Relaxed surfaces of Ir5TiSi (P4/mmm)

Miller indices refer to the conventional cell with roughly a = 3.9 Å, c = 6.7 Å. A slab's termination, or an adsorbate's site, needn't be the most stable one. Unless it was free, the lattice is the bulk crystal's, which may come from another functional.

A (001) slab (20 Ir, 4 Si and 4 Ti atoms), relaxed in r2SCAN:
28
Lattice="5.555 0 0 0 5.555 0 0 0 27.882" pbc="T T F"
Si 0 0 7.78
Ir 1.484 1.484 8.77
Ir 4.071 1.484 8.77
Ir 1.484 4.071 8.77
Ir 4.071 4.071 8.77
Ir 0 0 10.569
Ti 2.778 0 10.709
Ti 0 2.778 10.709
Ir 2.778 2.778 10.719
Ir 1.376 1.376 12.511
Ir 4.18 1.376 12.511
Ir 1.376 4.18 12.511
Ir 4.18 4.18 12.511
Si 2.778 2.778 13.904
Si 0 0 13.978
Ir 1.402 1.402 15.371
Ir 4.153 1.402 15.371
Ir 1.402 4.153 15.371
Ir 4.153 4.153 15.371
Ir 0 0 17.163
Ti 2.778 0 17.173
Ti 0 2.778 17.173
Ir 2.778 2.778 17.313
Ir 1.293 1.293 19.112
Ir 4.262 1.293 19.112
Ir 1.293 4.262 19.112
Ir 4.262 4.262 19.112
Si 2.778 2.778 20.102

A (001) slab (10 Ir, 2 Si and 2 Ti atoms), relaxed in r2SCAN with the first 7 atoms held:
14
Lattice="3.928 0 0 0 3.928 0 0 0 26.4635" pbc="T T F"
Ir 0 0 10.645
Ti 1.964 1.964 10.645
Ir 1.964 0 12.523
Ir 0 1.964 12.523
Si 0 0 13.941
Ir 1.964 0 15.359
Ir 0 1.964 15.359
Si 0 0 7.487
Ir 1.964 0 8.742
Ir 0 1.964 8.742
Ir 0 0 17.248
Ti 1.964 1.964 17.182
Ir 1.964 0 19.031
Ir 0 1.964 19.031

A (112) slab (25 Ir, 5 Si and 5 Ti atoms), relaxed in r2SCAN:
35
Lattice="5.555 0 0 0 8.6197 0 0 0 23.4908" pbc="T T F"
Si 2.778 0.74 7.444
Ir 1.329 2.762 7.414
Ir 4.226 2.762 7.414
Ir 0 5.056 7.599
Ti 2.778 5.047 7.672
Ir 1.364 7.347 7.667
Ir 4.191 7.347 7.667
Ir 1.394 0.928 9.464
Ir 4.161 0.928 9.464
Ir 2.778 3.251 9.615
Si 0 7.598 9.597
Ti 0 3.218 9.669
Ir 1.396 5.587 9.783
Ir 4.159 5.587 9.783
Ir 1.391 7.765 11.59
Ir 4.164 7.765 11.59
Ir 0 1.46 11.745
Ti 2.778 1.46 11.745
Si 2.778 5.77 11.745
Ir 1.391 3.774 11.901
Ir 4.164 3.774 11.901
Ir 1.396 5.953 13.707
Ir 4.159 5.953 13.707
Ti 0 8.321 13.822
Si 0 3.941 13.894
Ir 2.778 8.288 13.876
Ir 1.394 1.992 14.026
Ir 4.161 1.992 14.026
Ir 1.364 4.192 15.824
Ir 4.191 4.192 15.824
Ti 2.778 6.492 15.819
Ir 0 6.483 15.892
Si 2.778 2.18 16.047
Ir 1.329 0.157 16.077
Ir 4.226 0.157 16.077

A (111) slab (40 Ir, 8 Si and 8 Ti atoms), relaxed in r2SCAN:
56
Lattice="5.555 0 0 0 14.3046 0 0 0 24.9381" pbc="T T F"
Si 0 2.804 7.57
Ir 1.468 1.068 8.096
Ir 4.087 1.068 8.096
Ir 1.465 8.347 8.267
Ir 4.09 8.347 8.267
Ir 2.778 13.103 8.728
Ti 0 13.21 8.748
Ir 0 6.16 8.786
Ti 2.778 6.125 8.868
Ir 1.403 3.883 9.102
Ir 4.152 3.883 9.102
Ir 1.474 10.899 9.162
Ir 4.081 10.899 9.162
Si 2.778 1.999 9.845
Si 0 9.147 9.963
Ir 1.393 0.082 10.615
Ir 4.162 0.082 10.615
Ir 1.387 7.279 10.735
Ir 4.168 7.279 10.735
Ir 0 12.088 11.108
Ti 0 4.985 11.18
Ir 2.778 4.988 11.224
Ti 2.778 12.135 11.19
Ir 1.388 2.731 11.693
Ir 4.167 2.731 11.693
Ir 1.399 9.901 11.787
Ir 4.156 9.901 11.787
Si 0 0.874 12.391
Si 2.778 8.038 12.547
Ir 1.39 6.181 13.245
Ir 4.165 6.181 13.245
Ir 1.379 13.315 13.151
Ir 4.176 13.315 13.151
Ir 0 3.924 13.714
Ti 0 11.082 13.748
Ti 2.778 3.926 13.759
Ir 2.778 11.128 13.83
Ir 1.391 1.632 14.203
Ir 4.164 1.632 14.203
Ir 1.385 8.829 14.323
Ir 4.17 8.829 14.323
Si 2.778 14.069 14.976
Si 0 6.913 15.093
Ir 1.374 5.029 15.837
Ir 4.181 5.029 15.837
Ir 1.304 12.318 15.776
Ir 4.251 12.318 15.776
Ti 0 2.787 16.07
Ir 2.778 2.751 16.152
Ti 2.778 10.006 16.19
Ir 0 10.113 16.21
Ir 1.313 0.564 16.672
Ir 4.242 0.564 16.672
Ir 1.309 7.844 16.842
Ir 4.246 7.844 16.842
Si 2.778 6.108 17.368

A (113) slab (60 Ir, 12 Si and 12 Ti atoms), relaxed in r2SCAN:
84
Lattice="10.9812 0 0 -2.8101 10.7488 0 0 0 25.0387" pbc="T T F"
Si 2.29 0.596 7.553
Ir 3.584 2.538 7.665
Ir 1.559 10.289 7.67
Ir 2.871 5.104 7.761
Ir 2.202 7.708 7.761
Ir 5.321 4.334 8.313
Ir 3.958 9.578 8.319
Ti 6.06 1.584 8.379
Ti 4.704 6.973 8.473
Ir 8.541 0.769 8.827
Ir 7.82 3.518 8.809
Ir 7.166 6.15 8.842
Ir 6.455 8.884 8.856
Si 10.086 2.676 8.988
Si 8.727 7.982 9.005
Ir 1.348 1.857 9.276
Ir 0.765 4.543 9.338
Ir 0.077 7.161 9.349
Ir -0.721 9.799 9.294
Ir 3.926 1.028 9.891
Ti 3.206 3.704 10.015
Ir 2.556 6.411 9.999
Ti 1.801 9.086 10.018
Ir 6.471 0.259 10.541
Ir 5.767 2.944 10.54
Ir 5.104 5.639 10.619
Ir 4.404 8.328 10.618
Si 7.39 4.799 10.774
Si 5.987 10.181 10.781
Ir 10.312 1.274 11.01
Ir 9.62 3.952 11.008
Ir 8.924 6.639 11.04
Ir 8.219 9.308 11.039
Ti 1.817 0.475 11.655
Ir 1.14 3.185 11.669
Ti 0.436 5.858 11.7
Ir -0.251 8.531 11.691
Ir 3.645 2.385 12.249
Ir 1.538 10.46 12.248
Ir 2.971 5.075 12.307
Ir 2.271 7.775 12.306
Si 5.93 1.554 12.482
Si 4.532 6.923 12.556
Ir 8.192 0.702 12.732
Ir 7.492 3.402 12.732
Ir 6.818 6.092 12.79
Ir 6.115 8.766 12.791
Ti 10.027 2.619 13.339
Ir 7.904 10.695 13.348
Ir 9.322 5.292 13.37
Ti 8.646 8.002 13.383
Ir 1.539 1.838 13.998
Ir 0.843 4.525 14.03
Ir 0.151 7.203 14.028
Ir -0.566 9.918 14
Si 3.073 3.678 14.265
Si 1.666 9.045 14.258
Ir 6.059 0.149 14.42
Ir 5.358 2.838 14.42
Ir 4.696 5.533 14.499
Ir 3.992 8.218 14.498
Ir 7.907 2.066 15.04
Ti 7.257 4.773 15.024
Ti 5.852 10.14 15.021
Ir 6.537 7.449 15.147
Ir 10.385 1.316 15.69
Ir 9.697 3.934 15.701
Ir 8.373 9.427 15.745
Ir 9.115 6.62 15.763
Si 1.736 0.495 16.034
Si 0.377 5.801 16.051
Ir 3.297 2.327 16.197
Ir 2.643 4.959 16.23
Ir 1.922 7.708 16.212
Ir 1.198 10.342 16.182
Ti 5.758 1.504 16.565
Ir 5.142 4.143 16.725
Ti 4.403 6.893 16.66
Ir 3.694 9.648 16.72
Ir 8.261 0.769 17.278
Ir 7.592 3.373 17.278
Ir 6.878 5.939 17.374
Ir 6.093 8.936 17.368
Si 8.173 7.881 17.486
